Relaxed point defects in Ba2Ga6O11 (Pnnm)

Each is one defect in a periodic cell, named by the atoms that it adds and removes. Nearby atoms may have rearranged, and its site needn't be the most stable one. Unless it was free, the lattice is the bulk crystal's, which may come from another functional.

V in place of one Ga atom (Ba16Ga47O88V, charge +2), loosely relaxed in r2SCAN:
152
Lattice="-5.0961 0 8.8046 5.0961 0 8.8046 0 22.9978 0" pbc="T T T"
O -0.714 1.13 1.435
O 0.736 21.862 1.444
V 0.6 6.604 1.791
Ga -0.578 16.414 1.811
O 0.141 18.027 2.321
O -0.164 5.163 2.351
O 0.064 7.979 2.65
Ga 0.064 9.978 2.821
Ga -0.054 13.197 2.825
O 0.038 15.021 2.828
Ga 0.002 22.978 2.933
O 1.635 1.108 3.029
O -1.649 21.909 3.011
O -0.881 1.015 4.406
O -2.233 4.672 4.412
Ba -2.441 7.976 4.438
O -0.88 10.196 4.389
O 0.874 12.709 4.395
Ba 2.385 15.099 4.4
O 2.246 18.345 4.402
Ba -0.537 19.743 4.401
O 0.878 21.976 4.403
Ga -2.545 22.988 4.403
Ba 0.551 3.168 4.452
O 1.636 1.098 5.785
O -3.26 10.342 5.836
O 1.838 10.345 5.84
O -1.81 12.605 5.831
O 3.284 12.624 5.843
O -1.643 21.898 5.792
O -0.021 7.966 5.914
O 0.021 15.015 5.949
Ga 0 22.973 5.875
Ga 0.072 9.828 5.973
Ga -0.051 13.182 5.972
Ga -1.964 4.892 6.241
Ga 3.1 4.905 6.238
Ga -3.125 18.094 6.222
Ga 1.968 18.091 6.218
O -0.14 4.97 6.5
O 0.136 18.016 6.481
O -2.414 16.471 6.735
O 2.684 16.47 6.728
O -2.687 6.518 6.768
O 2.411 6.53 6.752
Ga 0.572 6.596 6.978
Ga -0.579 16.398 6.988
Ga -2.484 1.644 7.232
Ga 2.606 1.63 7.222
O -2.623 3.503 7.21
O 2.497 3.491 7.197
O -2.508 19.477 7.242
O 2.578 19.475 7.24
Ga -2.597 21.314 7.229
Ga 2.494 21.31 7.225
Ga -2.543 11.514 7.325
Ga 2.548 11.525 7.332
O -0.71 1.155 7.367
O -0.896 10.386 7.406
O 4.177 10.39 7.427
O -4.192 12.585 7.409
O 0.907 12.6 7.41
O 0.734 21.875 7.37
O -3.425 1.243 8.807
O 1.68 1.258 8.813
Ba -4.983 3.449 8.791
Ba 0.187 3.517 8.793
O 0.335 6.933 8.791
Ba -1.938 8.347 8.762
Ba 3.018 8.312 8.754
O -3.428 10.474 8.799
O 1.659 10.487 8.8
Ga 0.004 11.528 8.8
O -1.673 12.51 8.793
O 3.429 12.503 8.816
Ba -3.082 14.762 8.805
Ba 2.027 14.765 8.806
O -0.315 16.1 8.801
O 4.78 16.118 8.803
Ba -0.158 19.424 8.801
Ba 4.934 19.422 8.803
O -1.667 21.772 8.805
O 3.425 21.761 8.803
Ga -0.006 22.99 8.808
Ga 5.092 22.961 8.806
O -4.741 6.794 8.881
O -0.726 1.172 10.24
O 4.173 10.345 10.173
O -0.905 10.399 10.179
O -4.201 12.555 10.21
O 0.906 12.597 10.196
O 0.735 21.896 10.25
O 2.649 3.526 10.332
Ga -2.538 11.51 10.267
Ga 2.539 11.505 10.275
Ga -2.503 1.647 10.39
Ga 2.618 1.645 10.393
O -2.675 3.519 10.419
O -2.498 19.481 10.377
O 2.578 19.482 10.373
Ga -2.593 21.317 10.383
Ga 2.493 21.318 10.382
Ga 0.566 6.628 10.6
Ga -0.581 16.402 10.614
O -2.792 6.457 10.878
O 2.403 6.559 10.895
O -2.414 16.473 10.873
O 2.687 16.473 10.881
O -0.132 4.988 11.104
O 0.138 18.017 11.122
Ga -1.923 4.806 11.431
Ga 3.014 4.911 11.417
Ga -3.122 18.095 11.388
Ga 1.968 18.093 11.39
O -0.113 7.98 11.617
Ga 0.042 9.843 11.625
Ga -0.055 13.187 11.627
O 0.022 15.019 11.649
Ga 0.001 0.011 11.736
O 1.638 1.151 11.836
O -3.25 10.319 11.775
O 1.817 10.338 11.769
O -1.816 12.609 11.762
O 3.293 12.59 11.764
O -1.637 21.914 11.813
O -0.884 1.024 13.215
O -2.274 4.744 13.214
O -0.872 10.243 13.217
Ga -2.542 11.516 13.211
Ga 2.52 11.518 13.202
O 0.875 12.728 13.205
Ba 2.381 15.102 13.21
O 2.24 18.346 13.208
Ba -0.533 19.749 13.197
O 0.879 21.994 13.197
Ga -2.546 22.979 13.206
Ba 0.558 3.172 13.307
Ba -2.35 7.96 13.267
O 1.643 1.093 14.602
O -1.643 21.898 14.596
Ga 0.002 22.971 14.678
O -0.034 8.002 14.842
Ga 0.061 9.873 14.801
Ga -0.051 13.193 14.784
O 0.037 15.023 14.773
O -0.165 4.975 15.336
O 0.138 18.027 15.285
Ga 0.589 6.572 15.745
Ga -0.579 16.412 15.794
O -0.715 1.142 16.173
O 0.732 21.86 16.168
Ga 0.001 11.505 17.601

V in place of one Ga atom (Ba16Ga47O88V, atomic moments summing to 1.9 μB), relaxed in r2SCAN:
152
Lattice="-5.0961 0 8.8046 5.0961 0 8.8046 0 22.9978 0" pbc="T T T"
Ga 0 11.499 -0.001
O -0.74 1.166 1.47
O 0.742 21.833 1.469
Ga 0.574 6.598 1.816
Ga -0.573 16.399 1.816
O -0.144 4.979 2.324
O 0.145 18.018 2.324
O -0.037 7.983 2.836
Ga 0.05 9.828 2.824
Ga -0.05 13.17 2.824
O 0.037 15.015 2.837
Ga 0.001 0 2.932
O 1.64 1.101 3.016
O -1.637 21.896 3.016
Ga -2.547 -0.001 4.401
O -0.882 1.014 4.407
Ba 0.521 3.234 4.394
O -2.243 4.629 4.403
Ba -2.394 7.94 4.404
O -0.882 10.258 4.402
Ga -2.548 11.499 4.402
Ga 2.548 11.499 4.402
O 0.882 12.741 4.402
Ba 2.394 15.058 4.405
O 2.244 18.368 4.403
Ba -0.521 19.764 4.396
O 0.884 21.982 4.407
O 1.634 1.11 5.781
O -3.278 10.367 5.841
O 1.818 10.365 5.84
O -1.818 12.633 5.84
O 3.278 12.632 5.841
O -1.632 21.887 5.782
Ga 0.001 0 5.874
O -0.042 7.983 5.97
Ga 0.051 9.828 5.98
Ga -0.051 13.17 5.98
O 0.042 15.015 5.97
Ga -1.976 4.901 6.218
Ga 3.12 4.907 6.215
Ga -3.119 18.09 6.216
Ga 1.976 18.096 6.219
O -0.143 4.977 6.479
O 0.143 18.021 6.479
O -2.689 6.523 6.727
O 2.407 6.53 6.72
O -2.406 16.468 6.722
O 2.689 16.475 6.728
Ga 0.574 6.597 6.986
Ga -0.573 16.4 6.987
Ga -2.498 1.67 7.223
Ga 2.589 1.684 7.219
O -2.586 3.516 7.24
O 2.499 3.53 7.239
O -2.496 19.468 7.238
O 2.588 19.482 7.24
Ga -2.587 21.314 7.22
Ga 2.5 21.328 7.223
Ga -2.548 11.5 7.332
Ga 2.548 11.499 7.332
O -0.733 1.131 7.366
O -0.908 10.396 7.418
O 4.188 10.396 7.418
O -4.188 12.603 7.418
O 0.908 12.602 7.418
O 0.735 21.866 7.366
V -5.095 0 8.804
Ga 0.001 0 8.804
O -3.431 1.236 8.803
O 1.662 1.25 8.803
Ba -4.949 3.568 8.803
Ba 0.149 3.563 8.804
O -4.792 6.866 8.804
O 0.31 6.868 8.804
Ba -2.017 8.267 8.804
Ba 3.075 8.265 8.804
O -3.428 10.485 8.804
O 1.668 10.484 8.804
Ga 0 11.499 8.804
O -1.668 12.514 8.804
O 3.428 12.513 8.804
Ba -3.075 14.731 8.805
Ba 2.018 14.731 8.804
O -0.309 16.131 8.804
O 4.792 16.131 8.804
Ba -0.147 19.435 8.804
Ba 4.95 19.43 8.804
O -1.659 21.747 8.804
O 3.433 21.761 8.804
O -0.733 1.132 10.241
O -0.908 10.396 10.19
O 4.188 10.396 10.19
O -4.188 12.602 10.19
O 0.908 12.601 10.19
O 0.735 21.866 10.241
Ga -2.548 11.499 10.276
Ga 2.548 11.498 10.276
Ga -2.498 1.669 10.384
Ga 2.589 1.684 10.388
O -2.589 3.515 10.369
O 2.496 3.53 10.371
O -2.496 19.468 10.37
O 2.589 19.482 10.369
Ga -2.587 21.313 10.388
Ga 2.5 21.328 10.384
Ga 0.573 6.597 10.621
Ga -0.573 16.4 10.622
O -2.689 6.523 10.88
O 2.406 6.53 10.887
O -2.406 16.468 10.887
O 2.69 16.475 10.881
O -0.143 4.977 11.128
O 0.144 18.021 11.128
Ga -1.976 4.901 11.389
Ga 3.119 4.907 11.392
Ga -3.118 18.09 11.392
Ga 1.977 18.097 11.39
O -0.043 7.983 11.637
Ga 0.05 9.828 11.628
Ga -0.051 13.17 11.628
O 0.043 15.015 11.638
Ga 0.001 -0.001 11.733
O 1.634 1.109 11.825
O -3.279 10.366 11.767
O 1.818 10.365 11.767
O -1.818 12.633 11.767
O 3.278 12.632 11.767
O -1.632 21.887 11.826
Ga -2.547 -0.001 13.206
O -0.881 1.014 13.2
Ba 0.522 3.234 13.209
O -2.243 4.629 13.205
Ba -2.394 7.94 13.202
O -0.882 10.258 13.206
O 0.882 12.741 13.206
Ba 2.394 15.058 13.204
O 2.243 18.368 13.206
Ba -0.52 19.764 13.212
O 0.884 21.982 13.2
O 1.639 1.101 14.591
O -1.637 21.896 14.592
Ga 0.001 -0.001 14.675
O -0.036 7.984 14.771
Ga 0.05 9.829 14.784
Ga -0.051 13.17 14.784
O 0.036 15.015 14.771
O -0.143 4.979 15.282
O 0.144 18.019 15.284
Ga 0.574 6.599 15.792
Ga -0.574 16.399 15.792
O -0.74 1.165 16.138
O 0.742 21.832 16.138

V in place of one Ga atom (Ba16Ga47O88V, charge +1, atomic moments summing to 1 μB), loosely relaxed in r2SCAN:
152
Lattice="-5.0961 0 8.8046 5.0961 0 8.8046 0 22.9978 0" pbc="T T T"
O -0.72 1.136 1.438
O 0.734 21.866 1.438
Ga 0.578 6.596 1.81
Ga -0.571 16.409 1.811
O -0.139 4.983 2.316
O 0.148 18.021 2.318
O -0.051 7.989 2.819
Ga 0.056 9.821 2.839
Ga -0.049 13.182 2.839
O 0.059 15.014 2.817
Ga 0.007 0.001 2.932
O 1.648 1.104 3.018
O -1.633 21.896 3.018
Ga -2.541 0.001 4.403
O -0.872 1.019 4.402
Ba 0.551 3.228 4.403
O -2.261 4.72 4.4
Ba -2.388 7.884 4.388
O -0.886 10.261 4.402
Ga -2.544 11.501 4.402
O 0.894 12.741 4.401
Ba 2.394 15.12 4.387
O 2.271 18.281 4.4
Ba -0.54 19.774 4.403
O 0.887 21.979 4.402
O 1.647 1.103 5.787
O 1.812 10.362 5.836
O -1.804 12.64 5.836
O -1.632 21.896 5.787
Ga 0.007 0.001 5.872
O -3.275 10.38 5.857
O 3.282 12.621 5.857
O -0.023 7.976 5.951
Ga 0.042 9.811 5.976
Ga -0.034 13.191 5.977
O 0.029 15.026 5.95
Ga -1.971 4.909 6.223
Ga 3.124 4.905 6.228
Ga -3.116 18.099 6.228
Ga 1.979 18.094 6.223
O -0.14 4.982 6.493
O 0.148 18.021 6.493
O -2.684 6.536 6.739
O 2.691 16.467 6.739
O 2.412 6.525 6.761
O -2.404 16.479 6.762
Ga 0.576 6.597 6.998
Ga -0.567 16.406 6.998
Ga -2.488 1.67 7.224
Ga 2.608 1.665 7.225
O -2.591 3.519 7.222
O 2.507 3.513 7.226
O -2.497 19.489 7.227
O 2.603 19.483 7.223
Ga -2.594 21.337 7.225
Ga 2.503 21.332 7.224
Ga -2.523 11.515 7.297
Ga 2.532 11.486 7.297
O -0.721 1.138 7.366
O -0.906 10.392 7.426
O 4.203 10.405 7.418
O -4.196 12.592 7.417
O 0.915 12.61 7.426
O 0.735 21.864 7.366
Ga -5.089 0.002 8.805
Ga 0.007 0.001 8.805
O -3.419 1.246 8.805
O 1.676 1.241 8.805
Ba -4.937 3.539 8.804
Ba 0.16 3.537 8.804
O -4.77 6.922 8.804
O 0.301 6.938 8.804
Ba -2.036 8.227 8.804
Ba 3.079 8.229 8.805
O -3.524 10.489 8.802
O 1.715 10.527 8.804
V -5.093 11.5 8.804
Ga 0.004 11.502 8.804
O -1.707 12.476 8.804
O 3.533 12.513 8.806
Ba -3.073 14.773 8.804
Ba 2.046 14.775 8.805
O -0.291 16.066 8.805
O 4.777 16.085 8.805
Ba -0.147 19.464 8.805
Ba 4.951 19.463 8.805
O -1.662 21.76 8.805
O 3.433 21.755 8.805
O -0.721 1.138 10.244
O -0.907 10.392 10.182
O 4.203 10.408 10.191
O -4.197 12.595 10.19
O 0.914 12.61 10.182
O 0.735 21.864 10.243
Ga -2.524 11.515 10.311
Ga 2.53 11.486 10.312
Ga -2.488 1.67 10.385
Ga 2.608 1.665 10.384
O -2.592 3.519 10.387
O 2.507 3.513 10.383
O -2.497 19.488 10.382
O 2.602 19.483 10.386
Ga -2.594 21.336 10.384
Ga 2.503 21.332 10.385
Ga 0.575 6.597 10.61
Ga -0.568 16.406 10.611
O 2.411 6.525 10.848
O -2.404 16.479 10.847
O -2.684 6.536 10.87
O 2.691 16.467 10.871
O -0.14 4.982 11.116
O 0.148 18.021 11.116
Ga -1.971 4.909 11.386
Ga 3.124 4.905 11.381
Ga -3.116 18.099 11.382
Ga 1.979 18.094 11.386
Ga 0.042 9.811 11.631
Ga -0.035 13.191 11.632
Ga 0.007 0.001 11.737
O -0.024 7.976 11.657
O 0.028 15.026 11.659
O 1.647 1.103 11.823
O -3.275 10.381 11.75
O 1.811 10.362 11.773
O -1.805 12.639 11.772
O 3.282 12.621 11.752
O -1.633 21.896 11.822
Ga -2.54 0.001 13.207
O -0.872 1.019 13.207
Ba 0.551 3.228 13.206
O -2.261 4.72 13.209
Ba -2.388 7.884 13.22
O -0.886 10.261 13.206
Ga -2.545 11.501 13.206
O 0.894 12.741 13.207
Ba 2.395 15.119 13.222
O 2.27 18.282 13.209
Ba -0.54 19.773 13.207
O 0.887 21.979 13.207
O 1.648 1.104 14.592
O -1.633 21.896 14.592
Ga 0.007 0.001 14.677
O -0.05 7.989 14.789
Ga 0.057 9.82 14.768
Ga -0.049 13.181 14.769
O 0.06 15.013 14.794
O -0.14 4.983 15.293
O 0.148 18.02 15.292
Ga 0.578 6.596 15.799
Ga -0.571 16.409 15.798
O -0.72 1.136 16.171
O 0.734 21.865 16.171

V in place of one Ga atom (Ba16Ga47O88V, charge -2, atomic moments summing to 2.1 μB), relaxed in r2SCAN:
152
Lattice="-5.0961 0 8.8046 5.0961 0 8.8046 0 22.9978 0" pbc="T T T"
O -0.729 1.248 1.552
O 0.72 21.752 1.553
Ga 0.563 6.583 1.812
Ga -0.571 16.42 1.813
O -0.159 4.962 2.309
O 0.152 18.04 2.309
O -0.043 7.969 2.845
Ga 0.046 9.819 2.824
Ga -0.059 13.184 2.823
O 0.036 15.033 2.843
Ga -0.005 0.001 2.913
O 1.654 1.097 3.013
O -1.664 21.902 3.013
Ga 2.543 0.001 4.403
O -0.885 1.009 4.419
Ba 0.513 3.211 4.366
O -2.256 4.629 4.392
Ba -2.397 7.934 4.4
O -0.891 10.26 4.401
Ga 2.542 11.501 4.402
O 0.878 12.743 4.401
Ba 2.387 15.068 4.4
O 2.249 18.373 4.391
Ba -0.519 19.79 4.364
O 0.877 21.992 4.419
O 1.625 1.118 5.781
O -3.281 10.361 5.845
O 1.815 10.36 5.845
O -1.827 12.642 5.845
O 3.268 12.641 5.846
O -1.633 21.882 5.78
Ga -0.005 0.001 5.873
O -0.057 7.977 5.969
Ga 0.044 9.825 5.98
Ga -0.056 13.179 5.981
O 0.045 15.027 5.967
Ga -1.975 4.906 6.205
Ga 3.102 4.903 6.23
Ga -3.109 18.099 6.231
Ga 1.967 18.097 6.204
O -0.142 4.971 6.46
O 0.133 18.033 6.458
O -2.697 6.525 6.723
O 2.401 6.541 6.725
O -2.409 16.462 6.728
O 2.688 16.478 6.722
Ga 0.564 6.59 6.985
Ga -0.572 16.415 6.986
Ga -2.482 1.676 7.225
Ga 2.593 1.693 7.211
O -2.579 3.526 7.227
O 2.572 19.475 7.226
Ga -2.601 21.308 7.211
Ga 2.473 21.325 7.225
O 2.449 3.544 7.251
Ga -2.555 11.502 7.332
Ga 2.542 11.5 7.332
O -2.459 19.457 7.254
O -0.716 1.139 7.365
O -0.914 10.396 7.422
O 4.184 10.393 7.421
O -4.197 12.608 7.422
O 0.901 12.607 7.422
O 0.707 21.861 7.365
Ga -0.005 0.001 8.805
V 5.091 0.002 8.804
O 1.673 1.246 8.804
O -3.369 1.274 8.805
Ba -4.947 3.493 8.808
Ba 0.14 3.555 8.808
O -4.789 6.898 8.805
O 0.288 6.85 8.805
Ba -2.029 8.265 8.807
Ba 3.069 8.267 8.807
O -3.433 10.485 8.804
O 1.662 10.483 8.804
Ga -0.007 11.502 8.805
Ga 5.09 11.5 8.805
O -1.675 12.519 8.805
O 3.421 12.515 8.805
Ba -3.079 14.735 8.807
Ba 2.022 14.737 8.807
O 4.779 16.105 8.805
O -0.292 16.155 8.805
Ba -0.149 19.447 8.808
Ba 4.939 19.508 8.808
O 3.359 21.726 8.805
O -1.682 21.756 8.805
O -0.717 1.139 10.245
O -0.913 10.396 10.187
O 4.184 10.392 10.188
O -4.197 12.608 10.188
O 0.901 12.606 10.187
O 0.707 21.861 10.245
Ga -2.555 11.502 10.277
Ga 2.542 11.499 10.277
Ga -2.482 1.676 10.385
Ga 2.593 1.693 10.399
O -2.578 3.526 10.382
O 2.449 3.544 10.357
O -2.458 19.457 10.355
O 2.572 19.474 10.383
Ga -2.602 21.308 10.399
Ga 2.473 21.324 10.385
Ga 0.565 6.589 10.625
Ga -0.572 16.414 10.625
O -2.697 6.524 10.885
O 2.402 6.54 10.884
O -2.409 16.462 10.882
O 2.688 16.477 10.888
O -0.141 4.971 11.151
O 0.133 18.032 11.152
Ga -1.975 4.906 11.403
Ga 3.102 4.902 11.378
Ga -3.109 18.1 11.378
Ga 1.966 18.096 11.405
O -0.056 7.977 11.641
Ga 0.044 9.825 11.629
Ga -0.056 13.179 11.628
O 0.046 15.026 11.643
Ga -0.004 0.001 11.736
O 1.624 1.118 11.829
O -3.281 10.361 11.764
O 1.814 10.36 11.765
O -1.826 12.642 11.764
O 3.269 12.641 11.764
O -1.634 21.882 11.829
Ga 2.543 0.001 13.206
O -0.885 1.009 13.191
Ba 0.513 3.21 13.238
O -2.256 4.629 13.217
Ba -2.397 7.934 13.201
O -0.891 10.26 13.208
Ga 2.542 11.501 13.207
O 0.878 12.743 13.208
Ba 2.386 15.068 13.205
O 2.249 18.373 13.219
Ba -0.519 19.791 13.24
O 0.877 21.992 13.19
O 1.655 1.098 14.596
O -1.664 21.903 14.597
Ga -0.005 0.001 14.696
O -0.044 7.97 14.765
Ga 0.046 9.82 14.785
Ga -0.059 13.184 14.786
O 0.035 15.033 14.767
O -0.159 4.962 15.301
O 0.152 18.04 15.3
Ga 0.562 6.583 15.797
Ga -0.571 16.42 15.797
O -0.729 1.25 16.056
O 0.72 21.752 16.056

V in place of one Ga atom (Ba16Ga47O88V, charge -1, atomic moments summing to 2.7 μB), loosely relaxed in r2SCAN:
152
Lattice="-5.0961 0 8.8046 5.0961 0 8.8046 0 22.9978 0" pbc="T T T"
Ga 0 11.5 -0.001
O -0.723 1.242 1.544
O 0.724 21.753 1.544
Ga 0.57 6.584 1.808
Ga -0.57 16.414 1.808
O -0.155 4.974 2.309
O 0.156 18.024 2.309
O -0.032 7.977 2.835
Ga 0.051 9.82 2.822
Ga -0.051 13.179 2.823
O 0.034 15.023 2.835
Ga 0.001 -0.001 2.913
O 1.657 1.096 3.012
O -1.656 21.899 3.013
Ga -2.547 -0.001 4.401
O -0.881 1.008 4.417
Ba 0.523 3.202 4.37
O -2.259 4.662 4.395
Ba -2.387 7.923 4.403
O -0.882 10.258 4.4
Ga -2.548 11.5 4.402
Ga 2.548 11.5 4.401
O 0.883 12.742 4.4
Ba 2.388 15.075 4.404
O 2.259 18.335 4.395
Ba -0.522 19.795 4.37
O 0.882 21.987 4.417
O 1.63 1.116 5.78
O -3.279 10.367 5.841
O 1.817 10.366 5.84
O -1.816 12.634 5.84
O 3.279 12.634 5.841
O -1.628 21.879 5.779
Ga 0.001 -0.001 5.871
O -0.042 7.983 5.971
Ga 0.049 9.826 5.979
Ga -0.049 13.174 5.979
O 0.042 15.017 5.97
Ga -1.972 4.905 6.21
Ga 3.107 4.902 6.227
Ga -3.107 18.096 6.228
Ga 1.973 18.093 6.21
O -0.141 4.983 6.467
O 0.141 18.014 6.466
O -2.692 6.527 6.729
O 2.407 6.541 6.728
O -2.407 16.458 6.73
O 2.692 16.471 6.73
Ga 0.573 6.593 6.989
Ga -0.573 16.406 6.99
Ga -2.48 1.67 7.224
Ga 2.601 1.688 7.209
O -2.578 3.523 7.223
O 2.457 3.543 7.242
O -2.456 19.454 7.243
O 2.58 19.473 7.224
Ga -2.599 21.309 7.209
Ga 2.482 21.327 7.225
Ga -2.548 11.501 7.331
Ga 2.548 11.499 7.332
O -0.713 1.137 7.365
O -0.908 10.398 7.418
O 4.19 10.396 7.417
O -4.189 12.604 7.417
O 0.908 12.602 7.418
O 0.715 21.858 7.365
V -5.095 -0.001 8.804
Ga 0.001 -0.001 8.804
O 1.681 1.246 8.804
O -3.373 1.269 8.803
Ba -4.945 3.482 8.804
Ba 0.146 3.539 8.804
O -4.783 6.908 8.804
O 0.303 6.881 8.804
Ba -2.027 8.264 8.804
Ba 3.071 8.266 8.804
O -3.427 10.487 8.804
O 1.669 10.485 8.804
Ga 0 11.5 8.804
O -1.668 12.514 8.804
O 3.428 12.513 8.804
Ba -3.07 14.732 8.805
Ba 2.028 14.734 8.805
O -0.303 16.118 8.804
O 4.784 16.091 8.804
Ba -0.145 19.458 8.804
Ba 4.946 19.515 8.804
O -1.679 21.749 8.804
O 3.374 21.725 8.804
O -0.713 1.137 10.243
O -0.908 10.398 10.19
O 4.19 10.396 10.19
O -4.189 12.604 10.19
O 0.908 12.602 10.19
O 0.715 21.858 10.243
Ga -2.548 11.501 10.276
Ga 2.548 11.499 10.276
Ga -2.48 1.67 10.383
Ga 2.6 1.688 10.399
O -2.579 3.523 10.384
O 2.457 3.542 10.366
O -2.456 19.454 10.365
O 2.58 19.473 10.384
Ga -2.599 21.308 10.398
Ga 2.482 21.327 10.383
Ga 0.573 6.592 10.619
Ga -0.573 16.406 10.619
O -2.692 6.527 10.877
O 2.407 6.54 10.879
O -2.406 16.458 10.879
O 2.693 16.471 10.878
O -0.141 4.983 11.141
O 0.141 18.014 11.141
Ga -1.972 4.904 11.397
Ga 3.108 4.902 11.38
Ga -3.107 18.096 11.38
Ga 1.973 18.093 11.398
O -0.042 7.982 11.637
Ga 0.049 9.825 11.628
Ga -0.049 13.174 11.629
O 0.043 15.017 11.637
Ga 0.001 -0.001 11.736
O 1.63 1.116 11.828
O -3.279 10.366 11.766
O 1.816 10.366 11.767
O -1.816 12.634 11.767
O 3.279 12.634 11.766
O -1.629 21.879 11.828
Ga -2.547 -0.001 13.206
O -0.881 1.008 13.191
Ba 0.523 3.202 13.238
O -2.259 4.662 13.212
Ba -2.387 7.923 13.203
O -0.882 10.258 13.207
O 0.883 12.742 13.208
Ba 2.388 15.075 13.205
O 2.259 18.334 13.213
Ba -0.522 19.795 13.237
O 0.882 21.987 13.19
O 1.657 1.096 14.595
O -1.656 21.899 14.595
Ga 0.001 -0.001 14.694
O -0.032 7.977 14.773
Ga 0.051 9.821 14.785
Ga -0.051 13.179 14.785
O 0.033 15.023 14.772
O -0.156 4.974 15.299
O 0.156 18.024 15.298
Ga 0.57 6.584 15.8
Ga -0.57 16.414 15.8
O -0.722 1.242 16.063
O 0.724 21.754 16.063
